Relaxed point defects in Cu4ZnGe2S7 (Cc)

Each is one defect in a periodic cell, named by the atoms that it adds and removes. Nearby atoms may have rearranged, and its site needn't be the most stable one. Unless it was free, the lattice is the bulk crystal's, which may come from another functional.

Ge in place of one Cu atom (Cu23Ge13S42Zn6, charge +2, atomic moments summing to 0.8 μB), relaxed in r2SCAN:
84
Lattice="-0.4346 0 9.6619 8.3063 -9.6439 -0.0083 8.3063 9.6439 -0.0083" pbc="T T T"
S 11.149 -5.364 0.115
S 2.859 -2.18 0.105
S 11.155 1.074 0.121
Cu 11.784 -1.035 0.658
Cu 3.528 2.196 0.666
Cu 11.794 5.354 0.66
S 6.451 -7.524 0.829
S 6.449 -1.105 0.821
S 6.442 5.33 0.816
Zn 6.93 -5.296 1.336
S 1.731 0.944 1.343
Zn 7.032 1.088 1.381
Zn 7.024 7.521 1.369
S 9.976 -2.147 1.49
S 9.971 4.263 1.495
Ge 10.575 -4.22 1.912
Ge 10.477 2.155 1.933
Ge 2.233 -1.187 1.964
S 13.43 -1.071 2.238
S 5.106 -4.252 2.275
S 5.146 2.168 2.256
Ge 13.956 1.056 2.628
Ge 5.761 -2.146 2.677
Ge 5.768 4.285 2.68
S 8.727 -5.214 2.898
S 8.764 1.082 2.925
S 8.764 7.503 2.928
Ge 9.284 -7.561 3.343
Cu 9.293 -1.098 3.396
Cu 9.276 5.302 3.401
S 12.232 -4.285 3.572
S 3.914 -1.085 3.587
S 12.198 2.149 3.579
Cu 4.464 -5.357 4.204
S 7.408 -2.079 4.202
Cu 12.78 -2.134 4.192
Cu 4.502 1.063 4.18
S 7.405 4.314 4.209
S 7.268 -8.588 4.27
Cu 8.045 -4.173 4.838
Cu 8.081 2.212 4.811
Cu 8.078 8.639 4.813
S 10.942 -1.066 4.949
S 10.93 5.359 4.952
S 2.734 2.159 5.052
Cu 11.585 -5.336 5.517
Cu 3.272 -2.185 5.512
Cu 11.559 1.048 5.495
S 6.218 -5.334 5.652
S 6.231 1.09 5.651
S 6.221 7.516 5.65
Zn 6.821 -1.099 6.233
Zn 6.818 5.325 6.217
Zn 6.756 -7.489 6.319
S 9.756 -4.244 6.326
S 1.464 -1.048 6.325
S 9.762 2.167 6.328
Ge 10.286 -2.134 6.771
Ge 10.275 4.273 6.769
Ge 1.967 1.025 6.865
S 4.921 -2.161 7.075
S 13.2 1.033 7.087
S 4.925 4.261 7.091
Ge 5.512 -4.275 7.506
Ge 13.824 -1.083 7.499
Ge 5.551 2.146 7.509
S 8.563 -7.482 7.774
S 8.564 -1.077 7.762
S 8.552 5.34 7.76
Cu 9.062 -5.282 8.227
Cu 9.07 1.114 8.226
Cu 9.072 7.522 8.208
S 12 -2.151 8.403
S 3.717 1.049 8.425
S 12.006 4.279 8.395
S 7.174 -4.319 9.024
Cu 4.274 -1.111 9.033
S 7.19 2.099 9.034
Cu 12.562 2.136 9.013
Cu 4.259 5.342 9.025
S 7.188 8.513 9.016
Cu 7.811 -8.656 9.609
Cu 7.863 -2.218 9.632
Cu 7.855 4.204 9.64

Ge in place of one Zn atom (Cu24Ge13S42Zn5, charge +2), relaxed in r2SCAN:
84
Lattice="-0.4346 0 9.6619 8.3063 -9.6439 -0.0083 8.3063 9.6439 -0.0083" pbc="T T T"
S 11.159 -5.365 0.132
S 2.868 -2.143 0.133
S 11.165 1.054 0.112
Cu 11.802 -1.058 0.662
Cu 3.472 2.157 0.67
Cu 11.787 5.384 0.663
S 6.452 -1.056 0.814
S 14.75 2.117 0.808
S 6.446 5.341 0.808
Zn 7.032 -5.342 1.392
Ge 7.015 1.107 1.374
Zn 7.029 7.561 1.369
S 9.984 -2.175 1.489
S 1.676 1.042 1.513
S 9.976 4.269 1.504
Ge 10.49 -4.286 1.947
Ge 2.182 -1.07 1.946
Ge 10.573 2.187 1.905
S 5.131 -4.26 2.246
S 13.442 -1.048 2.241
S 5.145 2.144 2.228
Ge 14.069 1.062 2.667
Ge 5.766 4.355 2.69
Ge 5.716 -2.17 2.752
S 8.77 -5.35 2.933
S 8.738 1.069 2.907
S 8.765 7.51 2.919
Cu 9.282 -7.542 3.399
Cu 9.275 -1.117 3.392
Cu 9.293 5.329 3.406
S 12.215 -4.299 3.588
S 3.903 -1.074 3.597
S 12.221 2.144 3.57
S 7.407 -8.537 4.203
Cu 4.472 -5.35 4.194
S 7.403 -2.107 4.216
Cu 12.775 -2.14 4.177
Cu 4.479 1.08 4.177
S 7.415 4.325 4.2
Cu 8.082 -4.215 4.816
Cu 8.068 2.214 4.793
Cu 8.072 8.643 4.808
S 10.93 -1.067 4.937
S 2.641 2.15 4.954
S 10.938 5.362 4.962
Cu 11.559 -5.379 5.523
Cu 3.259 -2.169 5.524
Cu 11.565 1.043 5.493
S 14.526 -2.124 5.636
S 6.222 -5.327 5.652
S 6.223 1.085 5.658
Zn 6.799 -7.526 6.21
Zn 6.796 -1.124 6.237
Zn 6.817 5.342 6.22
S 9.76 -4.248 6.34
S 1.451 -1.049 6.336
S 9.748 2.171 6.322
Ge 10.29 -2.143 6.772
Ge 1.946 1.062 6.761
Ge 10.29 4.281 6.78
S 4.914 -2.179 7.094
S 13.221 1.044 7.061
S 4.92 4.271 7.094
Ge 5.527 -4.298 7.518
Ge 13.842 -1.066 7.496
Ge 5.455 2.145 7.474
S 8.551 -7.498 7.749
S 8.553 -1.073 7.751
S 8.554 5.334 7.769
Cu 9.059 -5.307 8.239
Cu 9.072 1.12 8.222
Cu 9.077 7.532 8.23
S 12.009 -2.14 8.393
S 3.682 1.068 8.413
S 12.001 4.273 8.408
Cu 4.267 -1.07 9.016
Cu 12.577 2.117 9.005
Cu 4.251 5.354 9.027
S 7.197 8.541 9.02
S 7.18 -4.307 9.05
S 7.201 2.084 9.063
Cu 7.868 -8.639 9.632
Cu 7.855 -2.207 9.633
Cu 7.857 4.191 9.647

Ge in place of one Zn atom (Cu24Ge13S42Zn5, charge +1, atomic moments summing to 0.8 μB), relaxed in r2SCAN:
84
Lattice="-0.4346 0 9.6619 8.3063 -9.6439 -0.0083 8.3063 9.6439 -0.0083" pbc="T T T"
S 11.148 -5.351 0.115
S 2.852 -2.149 0.125
S 11.158 1.06 0.132
Cu 3.442 2.166 0.64
Cu 11.803 -1.052 0.668
Cu 11.783 5.381 0.667
S 6.411 -1.163 0.784
S 14.749 2.116 0.809
S 6.435 5.329 0.821
Zn 7.026 -5.341 1.393
Ge 7.035 1.112 1.413
Zn 7.021 7.534 1.381
S 9.984 -2.174 1.481
S 1.665 1.035 1.507
S 9.975 4.249 1.503
Ge 10.493 -4.28 1.94
Ge 2.184 -1.075 1.942
Ge 10.573 2.168 1.953
S 13.445 -1.046 2.248
S 5.121 -4.285 2.257
S 5.027 2.221 2.259
Ge 5.721 -2.182 2.705
Ge 14.08 1.063 2.672
Ge 5.723 4.339 2.698
S 8.771 -5.346 2.929
S 8.766 7.504 2.921
S 8.903 1.06 3.034
Cu 9.29 -7.538 3.395
Cu 9.321 -1.153 3.404
Cu 9.281 5.314 3.401
S 12.201 -4.259 3.588
S 3.909 -1.075 3.574
S 12.262 2.148 3.584
S 7.419 -8.536 4.207
Cu 4.473 -5.344 4.21
S 7.405 -2.097 4.189
Cu 12.787 -2.119 4.194
Cu 4.465 1.077 4.175
S 7.394 4.326 4.2
Cu 8.074 -4.202 4.808
Cu 8.082 2.229 4.816
Cu 8.081 8.644 4.806
S 10.95 -1.062 4.974
S 2.633 2.15 4.964
S 10.93 5.36 4.959
Cu 11.55 -5.372 5.499
Cu 3.261 -2.17 5.5
Cu 11.582 1.058 5.501
S 6.222 1.091 5.622
S 6.228 -5.329 5.655
S 6.23 7.529 5.653
Zn 6.806 -7.526 6.214
Zn 6.804 -1.108 6.213
Zn 6.815 5.341 6.22
S 9.752 -4.247 6.332
S 1.458 -1.047 6.335
S 9.77 2.179 6.34
Ge 10.288 -2.147 6.786
Ge 1.96 1.061 6.774
Ge 10.285 4.289 6.786
S 4.92 -2.176 7.065
S 13.229 1.051 7.076
S 4.905 4.286 7.069
Ge 5.488 2.166 7.448
Ge 5.526 -4.291 7.513
Ge 13.838 -1.064 7.502
S 8.552 -7.507 7.757
S 8.545 -1.079 7.755
S 8.55 5.347 7.771
Cu 9.057 -5.311 8.224
Cu 9.075 1.111 8.23
Cu 9.066 7.542 8.226
S 12.01 -2.143 8.403
S 3.699 1.074 8.396
S 12.003 4.285 8.408
S 7.177 -4.334 9.04
Cu 4.247 -1.085 8.986
S 7.184 2.113 8.965
Cu 12.564 2.129 9.015
Cu 4.256 5.349 9.023
S 7.186 8.533 9.032
Cu 7.857 -8.649 9.635
Cu 7.856 -2.234 9.63
Cu 7.848 4.185 9.65

Cu in place of one Zn atom (Cu49Ge24S84Zn11, charge -1), relaxed in r2SCAN:
168
Lattice="7.8718 -9.6439 9.6535 7.8718 9.6439 9.6535 -8.7409 -9.6439 9.6702" pbc="T T T"
S 0.464 -2.132 2.931
Cu -0.232 -0.989 4.814
S 2.629 -4.272 4.96
S 2.632 2.155 4.955
Cu 3.268 -2.156 5.498
Zn -1.51 -4.323 6.233
S 1.457 -1.036 6.334
Ge 1.967 -5.358 6.778
Ge 1.975 1.075 6.773
S -3.393 -5.386 7.087
S 4.92 -2.164 7.077
S 4.915 4.26 7.083
Ge -2.736 -7.496 7.542
Ge 5.518 -4.286 7.506
Ge 5.523 2.137 7.503
S 0.239 -4.297 7.766
Cu 0.759 -2.101 8.228
S 3.691 -5.359 8.406
S 3.69 1.071 8.409
Cu 4.241 -7.512 9.032
Cu -4.052 -4.302 9.031
S 7.174 -4.33 9.03
S -1.128 -1.119 9.044
Cu 4.249 -1.085 9.02
S 7.179 2.099 9.029
Cu 4.251 5.347 9.023
S 7.178 8.53 9.03
S -1.145 -7.571 9.079
Cu 7.857 -8.654 9.638
Cu -0.469 -5.463 9.64
Cu 7.852 -2.225 9.634
Cu 7.854 4.205 9.635
S 2.397 -8.576 9.796
S 2.409 -2.159 9.79
Cu 3.035 -4.278 10.344
Cu 3.042 2.165 10.342
Cu -5.24 -7.468 10.366
S 6.002 -7.523 10.48
S -2.308 -4.316 10.493
S 5.999 -1.092 10.481
S 6.003 5.339 10.482
Zn 6.585 -5.326 11.049
Zn 6.586 1.106 11.047
Cu -1.711 -8.536 11.067
Zn -1.725 -2.132 11.059
Zn 6.587 7.539 11.052
S -7.063 -8.605 11.166
S 1.231 -5.404 11.159
S 1.236 1.035 11.166
Ge -6.535 -10.708 11.624
Ge 1.711 -7.524 11.631
Ge 1.755 -1.075 11.61
S 4.698 -10.685 11.912
S -3.572 -7.494 11.903
S 4.696 -4.26 11.913
S 4.699 2.171 11.913
Ge -2.981 -11.767 12.301
Ge 5.3 -8.563 12.346
Ge -3.012 -5.402 12.34
Ge 5.304 -2.143 12.343
Ge 5.305 4.291 12.344
S -0.01 -8.565 12.577
S 8.331 -5.35 12.586
S 0.025 -2.137 12.597
S 8.333 1.081 12.585
Cu 8.854 -7.548 13.048
Cu 0.532 -10.729 13.057
Cu 0.538 -4.34 13.051
Cu 8.847 -1.117 13.056
Cu 8.852 5.315 13.051
S -4.819 -10.709 13.237
S 3.481 -7.499 13.241
S 3.473 -1.071 13.241
Cu -4.258 -8.536 13.83
Cu 4.033 -11.77 13.855
S -1.349 -11.744 13.861
S 6.966 -8.528 13.861
S -1.351 -5.314 13.866
Cu 4.032 -5.345 13.853
S 6.958 -2.099 13.866
Cu 4.033 1.084 13.853
S 6.964 4.332 13.862
Cu -0.675 -13.844 14.47
Cu -0.662 -7.425 14.455
Cu 7.637 -4.204 14.468
Cu -0.668 -0.989 14.479
Cu 7.634 2.224 14.468
S 2.189 -10.703 14.619
S 2.187 -4.278 14.618
S 10.495 -1.057 14.618
S 2.192 2.156 14.621
Cu 2.826 -15.02 15.173
Cu 2.826 -8.591 15.171
Cu 11.134 -5.375 15.158
Cu 2.825 -2.167 15.175
Cu 11.131 1.056 15.168
S -2.521 -14.984 15.32
S 5.786 -11.764 15.312
S -2.521 -8.543 15.313
S 5.783 -5.335 15.311
S 5.781 1.092 15.306
Zn -1.933 -10.742 15.867
Zn 6.367 -7.534 15.877
Zn -1.937 -4.325 15.874
Zn 6.367 -1.095 15.888
S 1.013 -13.897 15.992
S 1.017 -7.465 15.992
S 9.326 -4.253 15.987
S 1.022 -1.031 15.998
S 9.322 2.179 15.987
Ge 1.54 -11.789 16.437
Ge 1.537 -5.36 16.44
Ge 9.836 -2.141 16.438
Ge 1.564 1.074 16.455
S 4.481 -8.6 16.746
S 4.479 -2.168 16.747
S 12.786 1.051 16.742
Ge 5.088 -10.719 17.175
Ge 5.089 -4.285 17.173
Ge 13.391 -1.071 17.165
S -0.184 -17.152 17.427
S -0.194 -10.725 17.422
S 8.112 -7.51 17.417
S -0.195 -4.292 17.423
S 8.112 -1.079 17.427
Cu 0.325 -14.953 17.893
Cu 0.326 -8.528 17.888
Cu 8.629 -5.312 17.883
Cu 0.327 -2.095 17.894
Cu 8.608 1.126 17.887
S 3.258 -11.791 18.071
S 3.258 -5.356 18.071
S 11.561 -2.142 18.065
S 3.269 1.076 18.068
Cu 3.819 -7.51 18.684
S 6.745 -4.326 18.693
Cu 3.836 -1.086 18.703
Cu 7.42 -8.657 19.299
Cu 7.388 -2.207 19.322
S 1.977 -8.586 19.449
S 10.279 -5.367 19.444
S 1.972 -15.008 19.455
S 1.977 -2.149 19.453
Cu 2.609 -10.699 20.005
Cu 2.613 -4.261 20.005
Cu 10.905 -1.043 19.998
S 5.571 -7.52 20.141
S 5.58 -1.041 20.151
Zn 6.143 -5.315 20.712
S 0.798 -11.822 20.827
S 0.803 -5.393 20.823
S 9.1 -2.172 20.824
Ge 1.33 -13.928 21.282
Ge 1.324 -7.501 21.268
Ge 9.624 -4.277 21.263
S 4.267 -10.688 21.576
S 4.262 -4.262 21.581
Ge 4.873 -8.57 22
S 7.897 -5.351 22.247
Cu 8.414 -7.546 22.717
S 3.039 -13.917 22.897
S 3.041 -7.501 22.901
S 11.346 -4.282 22.893
Cu 3.598 -11.768 23.517
S 6.526 -8.529 23.525
Cu 3.6 -5.345 23.516
S 5.348 -11.763 24.975
Zn 5.939 -7.536 25.547
